Relaxed surfaces of SiPt2 (I4/mmm)

Miller indices refer to the conventional cell with roughly a = 3.9 Å, c = 5.9 Å. A slab's termination, or an adsorbate's site, needn't be the most stable one. Unless it was free, the lattice is the bulk crystal's, which may come from another functional.

A (001) slab (20 Pt and 10 Si atoms), relaxed in r2SCAN:
30
Lattice="5.5794 0 0 0 5.5794 0 0 0 29.1001" pbc="T T F"
Si 0 0 7.468
Pt 1.425 1.424 8.659
Pt 4.154 1.424 8.659
Pt 1.425 4.155 8.659
Pt 4.154 4.155 8.659
Si 2.79 0 10.068
Si 0 2.79 10.066
Pt 1.395 1.394 11.605
Pt 4.184 1.394 11.605
Pt 1.395 4.185 11.605
Pt 4.184 4.185 11.605
Si 0 0 13.068
Si 2.79 2.79 13.062
Pt 1.396 1.395 14.55
Pt 4.183 1.395 14.55
Pt 1.396 4.185 14.55
Pt 4.183 4.185 14.55
Si 2.79 0 16.039
Si 0 2.79 16.033
Pt 1.395 1.395 17.495
Pt 4.184 1.395 17.495
Pt 1.395 4.184 17.495
Pt 4.184 4.184 17.495
Si 0 0 19.034
Si 2.79 2.79 19.032
Pt 1.425 1.365 20.441
Pt 4.154 1.365 20.441
Pt 1.425 4.214 20.441
Pt 4.154 4.214 20.441
Si 0 2.79 21.632

A (001) slab (10 Pt and 5 Si atoms), relaxed in r2SCAN with the first 6 atoms held:
15
Lattice="3.9452 0 0 0 3.9452 0 0 0 27.6121" pbc="T T F"
Pt 1.973 0 11.574
Pt 0 1.973 11.574
Si 0 0 13.062
Pt 1.973 0 14.55
Pt 0 1.973 14.55
Si 1.973 1.973 16.038
Si 0 0 7.15
Pt 1.973 0 8.551
Pt 0 1.973 8.551
Si 1.973 1.973 10.066
Pt 1.973 0 17.486
Pt 0 1.973 17.486
Si 0 0 19.062
Pt 1.973 0 20.402
Pt 0 1.973 20.402

A (101) slab (10 Pt and 5 Si atoms), relaxed in r2SCAN:
15
Lattice="3.9452 0 0 -1.9726 3.5704 0 0 0 29.018" pbc="T T F"
Pt 0 0.408 7.366
Si 1.973 1.618 7.885
Pt 0 2.781 8.804
Pt 1.973 1.583 10.398
Si 0 2.8 11.234
Pt 0 0.452 12.041
Pt 0 2.926 13.686
Si 0 0.602 14.509
Pt 1.973 1.847 15.332
Pt 0 0.751 16.977
Si 1.973 1.974 17.784
Pt 0 3.191 18.62
Pt 1.973 1.992 20.214
Si 0 3.156 21.133
Pt 0 0.796 21.652

A (112) slab (16 Pt and 8 Si atoms), relaxed in r2SCAN:
24
Lattice="4.0791 0 0 0 5.5794 0 0 0 28.4671" pbc="T T F"
Si 2.326 2.79 7.133
Pt 0.287 1.444 7.254
Pt 0.287 4.135 7.254
Si 0.293 0 9.148
Pt 2.332 1.386 9.211
Pt 2.332 4.194 9.211
Pt 0.304 1.393 11.216
Si 2.344 2.79 11.185
Pt 0.304 4.187 11.216
Si 0.32 0 13.224
Pt 2.36 1.393 13.229
Pt 2.36 4.186 13.229
Pt 0.338 1.396 15.238
Si 2.378 2.79 15.243
Pt 0.338 4.183 15.238
Si 0.354 0 17.282
Pt 2.394 1.397 17.251
Pt 2.394 4.182 17.251
Pt 0.366 1.404 19.256
Si 2.405 2.79 19.319
Pt 0.366 4.175 19.256
Pt 2.411 1.346 21.213
Pt 2.411 4.234 21.213
Si 0.372 0 21.334

A (213) slab (20 Pt and 10 Si atoms), relaxed in r2SCAN:
30
Lattice="4.0791 0 0 1.9079 8.613 0 0 0 26.7452" pbc="T T F"
Pt 0.524 0.946 7.385
Si 2.552 2.264 7.498
Pt 4.577 3.569 7.908
Pt 4.512 6.278 8.57
Si 2.46 7.563 8.684
Pt 2.572 0.334 9.138
Pt 2.529 3.079 9.833
Si 4.549 4.428 10.11
Pt 2.488 5.776 10.448
Pt 2.44 8.491 11.057
Si 2.558 1.233 11.389
Pt 4.583 2.591 11.771
Pt 4.531 5.321 12.393
Si 2.474 6.684 12.702
Pt 4.496 8.043 13.034
Pt 2.544 2.144 13.711
Si 4.566 3.503 14.043
Pt 2.509 4.866 14.352
Pt 2.458 7.596 14.974
Si 2.574 0.341 15.356
Pt 0.521 1.696 15.688
Pt 4.552 4.411 16.297
Si 2.491 5.759 16.635
Pt 4.511 7.107 16.912
Pt 2.561 1.24 17.607
Si 4.581 2.624 18.061
Pt 2.528 3.909 18.175
Pt 2.464 6.618 18.837
Si 4.488 7.923 19.247
Pt 0.53 0.628 19.361
